Relaxed point defects in Y3CaGaZnSe8 (Pmn21)

Each is one defect in a periodic cell, named by the atoms that it adds and removes. Nearby atoms may have rearranged, and its site needn't be the most stable one. Unless it was free, the lattice is the bulk crystal's, which may come from another functional.

Y in place of one Se atom (Ca4Ga4Se31Y13Zn4, charge -1), loosely relaxed in r2SCAN+rVV10:
56
Lattice="-8.2446 0 6.5813 -8.2446 0 -6.5813 0 -14.1826 0" pbc="T T T"
Zn -8.19 -9.342 -5.998
Se -8.2 -11.611 -4.988
Se -10.155 -8.235 -4.956
Se -6.228 -8.301 -4.909
Se -8.235 -4.673 -4.774
Se -10.064 -1.338 -4.788
Ga -7.711 -2.123 -4.123
Y -10.279 -10.619 -3.44
Y -6.25 -10.658 -3.239
Y -8.213 -6.958 -3.236
Ca -4.055 -0.291 -2.88
Zn -4.033 -4.992 -2.64
Zn -12.46 -4.83 -2.633
Se -12.442 -9.251 -2.059
Se -10.373 -13.01 -1.903
Se -8.338 -9.404 -1.769
Se -10.467 -5.935 -1.678
Se -4.171 -9.586 -1.582
Se -6.042 -6.073 -1.628
Se -14.407 -5.961 -1.622
Se -4.066 -2.769 -1.637
Se -12.522 -2.429 -1.553
Se -8.256 -2.406 -1.631
Se -6.134 -12.92 -1.533
Se -2.192 -12.859 -1.455
Se -2.108 -6.04 -1.517
Ga -12.419 -11.263 -0.681
Ga -4.204 -11.828 -0.615
Ca -8.303 -14.12 -0.062
Y -12.264 -13.938 -0.13
Y -10.328 -3.565 -0.109
Y -6.253 -3.612 -0.057
Y -12.389 -7.235 -0.013
Ca -0.094 -14.005 0.071
Y -4.137 -7.245 0.107
Y -14.469 -3.755 0.108
Y -2.022 -3.581 0.16
Zn -8.355 -9.423 0.631
Se -6.288 -1.307 1.437
Se -12.317 -4.874 1.532
Se -10.569 -1.223 1.486
Se -8.39 -11.698 1.597
Se -6.389 -8.285 1.609
Se -4.193 -4.839 1.57
Se -8.33 -4.603 1.617
Se -4.191 -11.823 1.738
Se -10.332 -8.316 1.661
Se -12.463 -12.103 2.106
Ga -8.302 -2.192 2.856
Ca -4.18 -0.292 2.949
Y -6.349 -10.667 3.18
Y -8.338 -6.886 3.22
Y -10.353 -10.676 3.306
Se -6.17 -13.026 4.811
Se -8.288 -9.352 4.762
Se -8.142 -2.35 5.456

Y in place of one Se atom (Ca4Ga4Se31Y13Zn4, charge -3), loosely relaxed in r2SCAN+rVV10:
56
Lattice="-8.2446 0 6.5813 -8.2446 0 -6.5813 0 -14.1826 0" pbc="T T T"
Zn -8.372 -10.05 -5.608
Se -8.244 -5.02 -5.548
Se -6.289 -8.162 -4.977
Se -10.269 -8.287 -4.905
Ga -8.317 -3.142 -4.023
Y -6.205 -10.503 -3.445
Y -8.283 -6.976 -3.406
Y -8.266 -0.503 -3.278
Ca -12.34 -0.016 -3.18
Y -10.422 -10.512 -3.012
Zn -12.222 -4.786 -2.704
Zn -4.283 -4.778 -2.68
Se -6.393 -12.974 -2.153
Se -12.522 -8.92 -1.921
Se -9.998 -13.18 -1.842
Se -8.2 -9.284 -1.777
Se -14.269 -5.802 -1.763
Se -2.302 -5.92 -1.73
Se -12.218 -2.508 -1.726
Se -4.239 -2.487 -1.732
Se -6.182 -5.912 -1.614
Se -10.264 -5.818 -1.616
Se -14.223 -12.701 -1.466
Se -4.269 -9.727 -1.532
Se -8.131 -2.245 -1.141
Ga -12.058 -11.447 -0.759
Ga -4.249 -12.27 -0.465
Y -14.337 -3.491 -0.217
Y -2.156 -3.505 -0.218
Y -4.129 -7.374 0.011
Y -10.291 -3.503 0.047
Y -12.391 -7.139 0.054
Y -6.102 -3.59 0.083
Ca -8.061 -13.829 0.221
Zn -8.251 -9.199 0.629
Se -14.548 -1.232 1.408
Se -2.02 -1.153 1.387
Se -3.998 -4.846 1.471
Se -12.421 -4.667 1.5
Se -12.359 -11.674 1.732
Se -8.246 -11.418 1.656
Se -10.222 -8.105 1.681
Se -6.338 -8.081 1.688
Se -10.128 -1.187 1.68
Se -8.236 -4.574 1.751
Se -6.184 -1.274 1.791
Se -4.119 -11.682 2.101
Ga -8.207 -2.276 2.608
Ca -12.385 -0.064 3.103
Y -10.346 -10.522 3.357
Y -6.234 -10.491 3.42
Y -8.272 -6.963 3.443
Se -10.346 -12.917 4.701
Se -8.335 -9.286 4.997
Se -8.253 -2.277 4.968
Ca -8.255 -13.876 6.277

Y in place of one Se atom (Ca4Ga4Se31Y13Zn4, charge +2, atomic moments summing to 0.5 μB), loosely relaxed in r2SCAN+rVV10:
56
Lattice="-8.2446 0 6.5813 -8.2446 0 -6.5813 0 -14.1826 0" pbc="T T T"
Y -8.268 -13.479 -5.896
Zn -8.179 -9.462 -5.801
Se -10.165 -8.218 -4.865
Se -8.302 -4.524 -4.867
Se -10.223 -1.219 -4.924
Se -6.399 -1.207 -4.874
Se -6.274 -8.289 -4.739
Ga -8.322 -2.296 -3.874
Se -8.583 -12.56 -3.315
Y -6.366 -10.732 -3.159
Y -8.23 -6.867 -3.183
Ca -4.142 -0.168 -3.212
Y -10.327 -10.386 -3.133
Zn -12.38 -4.811 -2.58
Zn -4.164 -4.815 -2.601
Se -8.257 -9.224 -1.616
Se -12.4 -2.517 -1.589
Se -4.174 -2.536 -1.629
Se -4.224 -9.603 -1.452
Se -10.448 -5.954 -1.547
Se -14.367 -5.908 -1.531
Se -6.099 -5.941 -1.52
Se -2.214 -5.932 -1.537
Se -8.319 -2.289 -1.502
Se -14.473 -12.868 -1.396
Se -12.383 -9.659 -1.387
Se -5.84 -12.925 -1.338
Se -2.059 -12.788 -1.343
Ga -11.931 -12.184 -0.597
Ca -8.419 -13.773 -0.378
Ga -4.072 -11.752 -0.348
Y -10.398 -3.586 0.006
Y -14.441 -3.534 0.014
Y -6.184 -3.537 -0.014
Y -2.154 -3.548 -0.013
Y -12.435 -7.261 0.129
Y -4.148 -7.217 0.171
Zn -8.274 -9.206 0.774
Se -12.427 -4.783 1.579
Se -4.173 -4.748 1.596
Se -8.312 -11.578 1.696
Se -8.282 -4.681 1.662
Se -10.14 -1.21 1.703
Se -6.484 -1.195 1.686
Se -6.303 -8.19 1.83
Se -10.243 -8.138 1.795
Se -12.467 -11.85 1.861
Se -4.097 -11.814 2.027
Ga -8.295 -2.55 2.682
Y -10.43 -10.483 3.324
Ca -8.292 -13.829 3.446
Ca -4.25 -0.218 3.358
Y -6.221 -10.5 3.486
Y -8.28 -6.932 3.512
Se -8.344 -9.355 4.94
Se -8.301 -2.194 5.068

Y in place of one Se atom (Ca4Ga4Se31Y13Zn4, charge +4, atomic moments summing to 0.5 μB), loosely relaxed in r2SCAN+rVV10:
56
Lattice="-8.2446 0 6.5813 -8.2446 0 -6.5813 0 -14.1826 0" pbc="T T T"
Zn -8.282 -9.388 -5.926
Se -8.281 -11.655 -4.911
Se -6.315 -8.278 -4.9
Se -10.216 -8.193 -4.913
Se -8.31 -4.649 -4.898
Se -10.073 -1.291 -4.95
Ga -8.208 -2.401 -3.931
Y -10.312 -10.528 -3.413
Y -6.297 -10.611 -3.28
Y -8.245 -6.975 -3.207
Ca -3.93 -0.221 -2.851
Zn -12.367 -5.001 -2.671
Zn -4.179 -4.948 -2.627
Se -12.429 -9.458 -1.704
Se -4.19 -9.544 -1.66
Se -8.328 -9.409 -1.748
Se -14.334 -6.067 -1.652
Se -10.513 -12.907 -1.625
Se -6.023 -12.901 -1.63
Se -10.451 -6.019 -1.589
Se -6.137 -6.039 -1.576
Se -2.206 -6.001 -1.589
Se -4.238 -2.675 -1.643
Se -12.485 -2.52 -1.588
Se -14.177 -13.022 -1.538
Se -2.181 -12.713 -1.517
Se -8.334 -2.338 -1.548
Ga -12.413 -11.528 -0.652
Ga -4.187 -11.722 -0.605
Ca -8.171 -13.955 -0.05
Y -14.562 -3.849 -0.111
Ca -0.112 -13.893 -0.047
Y -10.355 -3.718 -0.035
Y -6.263 -3.662 -0.036
Y -2.178 -3.623 -0.021
Y -12.142 -0.25 -0.041
Y -4.17 -7.279 0.094
Y -12.404 -7.251 0.175
Zn -8.254 -9.4 0.647
Se -12.481 -4.763 1.545
Se -4.201 -4.816 1.558
Se -6.432 -1.323 1.648
Se -12.43 -12.045 1.713
Se -8.329 -11.665 1.651
Se -10.232 -8.237 1.652
Se -6.337 -8.249 1.703
Se -8.346 -4.61 1.749
Se -10.275 -1.309 1.697
Se -4.188 -11.818 1.762
Ga -8.215 -2.42 2.738
Ca -4.137 -0.267 2.966
Y -6.31 -10.608 3.218
Y -10.309 -10.556 3.258
Y -8.33 -6.992 3.369
Se -8.277 -9.402 4.84
Se -8.294 -2.285 5.095

Y in place of one Se atom (Ca4Ga4Se31Y13Zn4, charge -2, atomic moments summing to 0.6 μB), loosely relaxed in r2SCAN+rVV10:
56
Lattice="-8.2446 0 6.5813 -8.2446 0 -6.5813 0 -14.1826 0" pbc="T T T"
Zn -8.223 -9.927 -5.705
Se -8.22 -4.994 -5.532
Se -10.222 -8.184 -4.973
Se -6.439 -1.321 -5.037
Ga -8.453 -3.13 -3.991
Y -10.175 -10.494 -3.386
Y -6.185 -10.453 -3.444
Y -8.219 -6.955 -3.408
Ca -4.238 -0.08 -3.349
Y -8.494 -0.478 -3.238
Zn -12.199 -4.756 -2.704
Zn -4.261 -4.773 -2.692
Se -6.634 -12.916 -2.228
Se -10.229 -12.91 -1.75
Se -8.186 -9.265 -1.788
Se -14.161 -5.903 -1.734
Se -2.268 -5.887 -1.731
Se -12.239 -2.473 -1.721
Se -4.252 -2.498 -1.718
Se -14.289 -12.762 -1.619
Se -12.186 -9.514 -1.588
Se -6.175 -5.883 -1.617
Se -10.253 -5.835 -1.63
Se -4.232 -9.706 -1.524
Se -8.168 -2.188 -1.119
Ga -12.272 -11.819 -0.603
Ga -4.313 -12.292 -0.549
Y -14.341 -3.522 -0.192
Y -2.156 -3.485 -0.214
Y -4.122 -7.322 -0.034
Y -12.28 -7.213 0.037
Y -10.315 -3.501 0.046
Y -6.125 -3.567 0.094
Ca -8.146 -13.795 0.261
Zn -8.196 -9.179 0.629
Se -2.135 -1.048 1.329
Se -4.005 -4.81 1.472
Se -12.406 -4.744 1.487
Se -14.464 -8.134 1.573
Se -8.186 -11.386 1.676
Se -10.159 -8.103 1.724
Se -6.268 -8.051 1.719
Se -10.216 -1.186 1.704
Se -12.33 -11.73 1.814
Se -8.252 -4.552 1.761
Se -6.262 -1.246 1.773
Se -4.048 -11.648 1.962
Ga -8.274 -2.253 2.621
Y -6.129 -10.444 3.344
Ca -4.154 -0.018 3.27
Y -10.291 -10.515 3.402
Y -8.226 -6.921 3.458
Se -10.315 -12.915 4.712
Se -8.217 -9.283 4.969
Se -8.233 -2.276 4.983
Ca -8.271 -13.884 6.323

Y in place of one Zn atom (Ca4Ga4Se32Y13Zn3, charge +1), loosely relaxed in r2SCAN+rVV10:
56
Lattice="-8.2446 0 6.5813 -8.2446 0 -6.5813 0 -14.1826 0" pbc="T T T"
Y -8.255 -9.29 -6.06
Se -8.245 -4.608 -4.909
Se -10.165 -1.288 -4.944
Se -6.326 -1.287 -4.944
Se -8.248 -11.679 -4.785
Se -10.314 -8.155 -4.714
Se -6.184 -8.165 -4.725
Ga -8.246 -2.33 -3.955
Y -10.305 -10.623 -3.143
Y -6.187 -10.626 -3.148
Y -8.244 -6.815 -3.104
Zn -12.416 -4.844 -2.66
Zn -4.075 -4.846 -2.658
Se -8.243 -9.299 -1.737
Se -12.407 -2.584 -1.683
Se -4.085 -2.584 -1.685
Se -10.526 -12.937 -1.586
Se -5.965 -12.936 -1.586
Se -12.481 -9.609 -1.603
Se -4.008 -9.607 -1.605
Se -14.377 -5.997 -1.612
Se -2.112 -5.996 -1.614
Se -10.45 -5.946 -1.602
Se -6.043 -5.949 -1.599
Se -8.246 -2.361 -1.584
Ga -12.477 -11.885 -0.655
Ga -4.013 -11.883 -0.657
Ca -8.246 -14.011 -0.083
Y -10.366 -3.537 -0.052
Y -6.123 -3.534 -0.052
Y -12.381 -7.233 0.043
Y -4.107 -7.231 0.043
Y -14.41 -3.578 -0.038
Y -2.079 -3.578 -0.04
Zn -8.244 -9.33 0.642
Se -8.247 -11.639 1.5
Se -12.369 -4.826 1.521
Se -4.121 -4.823 1.519
Se -10.224 -8.197 1.612
Se -6.262 -8.204 1.612
Se -8.244 -4.534 1.621
Se -10.158 -1.261 1.631
Se -6.333 -1.258 1.63
Se -12.498 -11.875 1.719
Se -3.99 -11.874 1.719
Ga -8.245 -2.291 2.646
Y -10.321 -10.662 3.055
Y -6.168 -10.667 3.055
Y -8.241 -6.848 3.204
Ca -12.353 -0.241 3.248
Ca -4.137 -0.241 3.248
Se -8.243 -9.372 4.45
Se -10.369 -12.883 4.858
Se -6.12 -12.885 4.859
Se -8.244 -2.336 5.02
Ca -8.246 -13.981 6.56

Zn in place of one Se atom (Ca4Ga4Se31Y12Zn5, charge +2), relaxed in r2SCAN+rVV10:
56
Lattice="-8.2446 0 6.5813 -8.2446 0 -6.5813 0 -14.1826 0" pbc="T T T"
Zn -8.248 -9.31 -5.962
Se -8.209 -11.578 -4.976
Se -8.435 -4.726 -5.05
Se -10.231 -8.213 -4.913
Se -6.31 -8.143 -4.917
Se -9.868 -1.226 -4.935
Ga -8.062 -2.505 -4.01
Zn -5.626 -2.847 -3.899
Y -10.271 -10.616 -3.367
Y -6.212 -10.543 -3.347
Y -8.309 -6.948 -3.221
Zn -12.344 -4.746 -2.68
Zn -4.095 -5.014 -2.63
Se -8.267 -9.354 -1.779
Se -14.267 -6.074 -1.764
Se -4.298 -2.536 -1.835
Se -14.206 -12.936 -1.673
Se -10.423 -12.905 -1.688
Se -5.992 -12.88 -1.71
Se -2.151 -12.702 -1.594
Se -12.363 -9.594 -1.65
Se -4.147 -9.506 -1.634
Se -10.453 -5.902 -1.595
Se -6.118 -5.946 -1.618
Se -2.134 -5.907 -1.585
Se -12.558 -2.524 -1.597
Se -8.314 -2.351 -1.61
Ga -12.314 -11.848 -0.673
Ga -4.157 -11.741 -0.639
Y -14.607 -3.843 -0.258
Ca -8.209 -13.909 -0.091
Y -10.419 -3.493 -0.084
Y -2.167 -3.462 -0.075
Y -12.39 -7.329 0.016
Y -6.294 -3.58 0
Y -4.133 -7.223 0.089
Zn -8.233 -9.34 0.617
Se -12.521 -4.734 1.528
Se -4.162 -4.714 1.491
Se -8.284 -11.585 1.619
Se -10.211 -8.129 1.615
Se -10.167 -1.219 1.606
Se -6.331 -1.247 1.613
Se -4.142 -11.858 1.72
Se -12.363 -11.782 1.705
Se -6.292 -8.208 1.654
Se -8.375 -4.529 1.692
Ga -8.251 -2.26 2.628
Y -6.236 -10.613 3.243
Y -10.28 -10.481 3.214
Ca -4.041 -0.245 3.202
Ca -12.119 -14.161 3.334
Y -8.266 -6.921 3.27
Se -8.241 -9.291 4.794
Se -8.289 -2.232 5.025
Ca -8.236 -13.802 6.432

Zn in place of one Se atom (Ca4Ga4Se31Y12Zn5, charge +4), relaxed in r2SCAN+rVV10:
56
Lattice="-8.2446 0 6.5813 -8.2446 0 -6.5813 0 -14.1826 0" pbc="T T T"
Zn -8.299 -9.375 -5.912
Se -10.178 -1.197 -4.984
Se -8.291 -11.64 -4.911
Se -10.234 -8.17 -4.891
Se -6.349 -8.211 -4.91
Se -8.297 -4.546 -4.903
Ga -8.957 -2.655 -3.7
Y -10.334 -10.533 -3.414
Y -6.276 -10.584 -3.316
Y -8.248 -6.992 -3.196
Ca -3.998 -0.1 -3.189
Zn -12.258 -4.874 -2.693
Zn -4.211 -4.879 -2.615
Se -8.33 -9.399 -1.757
Se -4.276 -2.555 -1.75
Se -6.03 -12.905 -1.69
Se -14.24 -6.026 -1.739
Se -10.483 -12.964 -1.571
Se -14.299 -12.949 -1.634
Se -2.234 -12.746 -1.61
Se -12.356 -9.667 -1.586
Se -4.233 -9.526 -1.6
Se -10.425 -6.018 -1.59
Se -6.157 -5.979 -1.557
Se -2.216 -5.941 -1.625
Se -12.384 -2.526 -1.551
Se -8.471 -2.287 -1.454
Zn -10.617 -1.022 -0.793
Ga -12.46 -11.87 -0.574
Ga -4.194 -11.758 -0.625
Y -14.505 -3.83 -0.215
Y -2.174 -3.53 -0.202
Y -6.174 -3.632 -0.021
Ca -8.056 -13.706 0.082
Y -12.42 -7.39 0.086
Y -4.162 -7.25 0.102
Y -10.4 -3.929 0.219
Zn -8.243 -9.287 0.637
Se -4.089 -4.73 1.516
Se -12.614 -4.888 1.556
Se -10.238 -1.325 1.64
Se -6.348 -1.282 1.573
Se -4.208 -11.81 1.742
Se -8.341 -11.507 1.707
Se -6.314 -8.184 1.713
Se -10.216 -8.119 1.654
Se -12.42 -11.87 1.774
Se -8.191 -4.567 1.798
Ga -8.187 -2.298 2.656
Ca -4.247 -0.159 3.155
Y -6.277 -10.563 3.303
Y -10.369 -10.462 3.269
Y -8.299 -6.965 3.373
Se -8.301 -9.325 4.865
Se -8.226 -2.226 5.047
Ca -8.346 -13.786 6.439

Zn in place of one Se atom (Ca4Ga4Se31Y12Zn5, charge -2), relaxed in r2SCAN+rVV10:
56
Lattice="-8.2446 0 6.5813 -8.2446 0 -6.5813 0 -14.1826 0" pbc="T T T"
Zn -8.233 -9.908 -5.767
Se -10.224 -8.162 -4.975
Se -6.248 -8.179 -4.96
Se -8.248 -4.576 -4.931
Se -6.303 -1.285 -4.947
Se -10.12 -1.246 -4.943
Ga -8.219 -2.345 -3.933
Zn -8.262 -12.954 -3.552
Y -6.335 -10.65 -3.517
Y -10.181 -10.603 -3.512
Y -8.235 -7.036 -3.349
Zn -12.346 -4.817 -2.667
Zn -4.14 -4.813 -2.675
Se -10.359 -12.934 -1.778
Se -8.25 -9.394 -1.806
Se -14.316 -12.868 -1.681
Se -6.09 -12.929 -1.709
Se -12.254 -9.624 -1.671
Se -4.269 -9.588 -1.664
Se -12.35 -2.54 -1.67
Se -4.146 -2.538 -1.663
Se -2.184 -12.846 -1.611
Se -6.101 -5.951 -1.647
Se -14.323 -5.931 -1.644
Se -10.38 -5.942 -1.649
Se -2.168 -5.91 -1.633
Se -8.244 -2.316 -1.55
Ga -12.308 -11.895 -0.628
Ga -4.174 -11.829 -0.642
Y -14.391 -3.575 -0.069
Y -2.101 -3.552 -0.058
Ca -8.252 -13.925 0.014
Ca -16.452 -13.8 0
Y -12.375 -7.319 -0.02
Y -4.117 -7.3 0.007
Y -10.339 -3.604 -0.044
Y -6.161 -3.608 -0.045
Zn -8.25 -9.312 0.619
Se -12.373 -4.837 1.494
Se -4.116 -4.817 1.502
Se -8.259 -11.562 1.621
Se -10.165 -1.296 1.643
Se -6.331 -1.301 1.635
Se -10.212 -8.159 1.681
Se -6.294 -8.162 1.675
Se -8.248 -4.59 1.698
Se -12.368 -11.806 1.802
Se -4.128 -11.814 1.761
Ga -8.247 -2.335 2.665
Ca -4.143 -0.166 3.241
Y -10.308 -10.544 3.283
Y -6.218 -10.545 3.28
Ca -12.335 -0.149 3.27
Y -8.256 -7.013 3.377
Se -8.255 -9.363 4.876
Se -8.244 -2.244 5.052

Zn in place of one Se atom (Ca4Ga4Se31Y12Zn5, charge -4), relaxed in r2SCAN+rVV10:
56
Lattice="-8.2446 0 6.5813 -8.2446 0 -6.5813 0 -14.1826 0" pbc="T T T"
Zn -8.223 -9.914 -5.779
Se -10.25 -8.188 -4.975
Se -8.251 -4.647 -4.987
Ga -8.169 -0.96 -3.568
Y -6.338 -10.585 -3.464
Y -8.235 -6.921 -3.463
Y -10.132 -10.585 -3.443
Zn -8.191 -12.762 -3.343
Zn -12.329 -4.836 -2.671
Zn -4.161 -4.837 -2.699
Se -10.317 -12.976 -1.841
Se -8.249 -9.26 -1.812
Se -12.311 -9.685 -1.691
Se -14.309 -5.974 -1.682
Se -10.384 -5.981 -1.652
Se -2.199 -5.957 -1.653
Se -12.399 -2.584 -1.673
Se -4.099 -2.585 -1.669
Se -6.044 -12.903 -1.604
Se -2.161 -12.851 -1.573
Se -4.221 -9.566 -1.631
Se -6.09 -5.994 -1.647
Se -8.25 -2.521 -1.605
Ga -12.382 -12.053 -0.592
Ga -4.121 -11.795 -0.626
Ca -8.27 -14.081 -0.089
Y -12.376 -7.378 -0.068
Y -10.34 -3.604 -0.089
Y -6.173 -3.61 -0.104
Ca -16.412 -13.888 0.031
Y -14.448 -3.646 0.023
Y -2.031 -3.602 0.026
Y -4.124 -7.285 0.05
Zn -8.293 -9.363 0.592
Se -12.336 -4.899 1.473
Se -4.15 -4.824 1.501
Se -14.385 -1.314 1.526
Se -1.967 -1.267 1.546
Se -8.289 -11.618 1.556
Se -14.461 -8.164 1.614
Se -6.338 -8.208 1.646
Se -6.328 -1.329 1.621
Se -10.219 -8.191 1.676
Se -8.251 -4.619 1.687
Se -10.175 -1.319 1.663
Se -4.091 -11.811 1.759
Se -12.415 -11.796 1.931
Ga -8.24 -2.36 2.655
Ca -4.123 -0.21 3.205
Y -10.32 -10.593 3.263
Y -6.242 -10.603 3.255
Ca -12.356 -0.165 3.29
Y -8.265 -7.008 3.387
Se -6.219 -12.946 4.738
Se -8.262 -9.383 4.854
Se -8.24 -2.303 5.037

Zn in place of one Se atom (Ca4Ga4Se31Y12Zn5, charge +1, atomic moments summing to 0.5 μB), loosely relaxed in r2SCAN+rVV10:
56
Lattice="-8.2446 0 6.5813 -8.2446 0 -6.5813 0 -14.1826 0" pbc="T T T"
Zn -8.256 -9.327 -5.961
Se -8.428 -4.761 -5.088
Se -8.232 -11.594 -4.961
Se -10.242 -8.23 -4.921
Se -6.314 -8.175 -4.925
Se -9.916 -1.271 -4.922
Zn -5.433 -2.456 -4.154
Ga -7.992 -2.513 -4.008
Y -10.285 -10.607 -3.35
Y -6.232 -10.551 -3.339
Y -8.305 -6.921 -3.255
Zn -12.334 -4.765 -2.689
Zn -4.174 -4.949 -2.63
Se -8.278 -9.34 -1.781
Se -4.304 -2.542 -1.829
Se -14.232 -12.948 -1.671
Se -10.432 -12.897 -1.669
Se -6.006 -12.884 -1.696
Se -14.285 -6.03 -1.736
Se -2.153 -12.71 -1.591
Se -12.387 -9.601 -1.641
Se -4.156 -9.523 -1.632
Se -6.147 -5.983 -1.596
Se -10.44 -5.919 -1.595
Se -2.184 -5.909 -1.623
Se -12.509 -2.544 -1.63
Se -8.344 -2.367 -1.579
Ga -12.343 -11.86 -0.669
Ga -4.16 -11.759 -0.635
Y -14.556 -3.774 -0.187
Ca -8.219 -13.958 -0.076
Y -2.167 -3.468 -0.078
Y -12.393 -7.293 0.014
Y -6.285 -3.582 -0.036
Y -10.421 -3.506 -0.046
Y -4.139 -7.216 0.075
Zn -8.236 -9.342 0.62
Se -12.507 -4.795 1.53
Se -4.167 -4.735 1.483
Se -8.293 -11.598 1.613
Se -10.207 -8.138 1.62
Se -6.291 -1.257 1.607
Se -4.15 -11.854 1.729
Se -12.378 -11.772 1.71
Se -6.296 -8.216 1.669
Se -8.337 -4.535 1.706
Se -10.133 -1.237 1.655
Ga -8.204 -2.262 2.643
Y -6.252 -10.623 3.246
Y -10.291 -10.489 3.209
Ca -4.022 -0.255 3.199
Ca -12.135 -14.176 3.314
Y -8.275 -6.907 3.296
Se -8.255 -9.303 4.795
Se -8.263 -2.237 5.039
Ca -8.261 -13.845 6.477

Zn in place of one Se atom (Ca4Ga4Se31Y12Zn5, charge +3, atomic moments summing to 0.6 μB), loosely relaxed in r2SCAN+rVV10:
56
Lattice="-8.2446 0 6.5813 -8.2446 0 -6.5813 0 -14.1826 0" pbc="T T T"
Zn -8.29 -9.359 -5.918
Se -10.235 -1.179 -4.991
Se -8.287 -11.627 -4.916
Se -10.236 -8.18 -4.892
Se -6.336 -8.214 -4.903
Se -8.284 -4.589 -4.879
Ga -9.064 -2.703 -3.694
Y -10.332 -10.535 -3.409
Y -6.265 -10.589 -3.318
Y -8.253 -6.985 -3.194
Zn -12.316 -4.896 -2.7
Zn -4.189 -4.886 -2.619
Se -8.322 -9.409 -1.754
Se -4.241 -2.572 -1.753
Se -6.023 -12.912 -1.689
Se -14.277 -6.056 -1.703
Se -14.314 -12.929 -1.613
Se -10.487 -12.948 -1.6
Se -2.211 -12.747 -1.591
Se -12.354 -9.656 -1.582
Se -4.224 -9.534 -1.604
Se -10.436 -5.999 -1.606
Se -6.145 -5.983 -1.567
Se -2.203 -5.958 -1.614
Se -12.422 -2.552 -1.625
Se -8.454 -2.257 -1.472
Zn -10.677 -1.017 -0.83
Ga -12.451 -11.865 -0.575
Ga -4.189 -11.766 -0.625
Y -14.503 -3.826 -0.166
Y -2.142 -3.535 -0.171
Y -6.196 -3.608 -0.033
Ca -8.071 -13.754 0.079
Y -12.409 -7.358 0.083
Y -4.163 -7.239 0.091
Y -10.385 -3.849 0.178
Zn -8.243 -9.309 0.643
Se -4.109 -4.747 1.503
Se -10.217 -8.144 1.65
Se -12.555 -4.883 1.554
Se -10.237 -1.29 1.584
Se -6.314 -1.279 1.552
Se -4.209 -11.792 1.744
Se -8.328 -11.533 1.713
Se -6.311 -8.199 1.703
Se -12.405 -11.871 1.777
Se -8.211 -4.546 1.783
Ga -8.189 -2.253 2.708
Ca -4.277 -0.152 3.148
Y -6.278 -10.555 3.313
Y -10.354 -10.469 3.274
Y -8.294 -6.926 3.341
Ca -12.208 -0.117 3.394
Se -8.3 -9.302 4.856
Se -8.174 -2.237 5.156
Ca -8.341 -13.836 6.493

Zn in place of one Se atom (Ca4Ga4Se31Y12Zn5, charge -1, atomic moments summing to 0.6 μB), loosely relaxed in r2SCAN+rVV10:
56
Lattice="-8.2446 0 6.5813 -8.2446 0 -6.5813 0 -14.1826 0" pbc="T T T"
Zn -8.237 -9.878 -5.787
Se -10.225 -8.176 -4.968
Se -6.255 -8.191 -4.96
Se -8.244 -4.575 -4.931
Se -6.327 -1.255 -4.945
Se -10.128 -1.237 -4.941
Ga -8.23 -2.346 -3.936
Zn -8.272 -13.003 -3.524
Y -10.15 -10.607 -3.52
Y -6.358 -10.641 -3.521
Y -8.237 -7.006 -3.339
Zn -12.347 -4.826 -2.666
Zn -4.14 -4.822 -2.67
Se -8.248 -9.385 -1.804
Se -14.282 -12.858 -1.656
Se -10.403 -12.909 -1.711
Se -6.075 -12.912 -1.686
Se -12.242 -9.601 -1.697
Se -4.267 -9.594 -1.689
Se -12.347 -2.551 -1.667
Se -4.145 -2.549 -1.664
Se -2.204 -12.847 -1.625
Se -10.387 -5.957 -1.645
Se -6.097 -5.961 -1.643
Se -14.319 -5.94 -1.634
Se -2.17 -5.926 -1.633
Se -8.244 -2.305 -1.558
Ga -12.327 -11.827 -0.651
Ga -4.164 -11.811 -0.651
Y -14.391 -3.568 -0.064
Y -2.097 -3.556 -0.06
Ca -8.248 -13.941 0.026
Ca -16.468 -13.816 -0.011
Y -12.372 -7.297 0.015
Y -4.115 -7.29 0.022
Y -10.329 -3.606 -0.046
Y -6.161 -3.606 -0.045
Zn -8.248 -9.327 0.617
Se -12.372 -4.828 1.499
Se -4.115 -4.819 1.504
Se -8.254 -11.575 1.637
Se -10.165 -1.299 1.646
Se -6.328 -1.298 1.642
Se -12.376 -11.825 1.745
Se -4.117 -11.828 1.738
Se -10.201 -8.175 1.676
Se -6.297 -8.176 1.67
Se -8.245 -4.596 1.698
Ga -8.245 -2.338 2.659
Ca -4.14 -0.192 3.248
Y -10.296 -10.546 3.273
Y -6.215 -10.546 3.267
Ca -12.34 -0.18 3.264
Y -8.249 -6.981 3.38
Se -8.25 -9.361 4.866
Se -8.243 -2.241 5.044
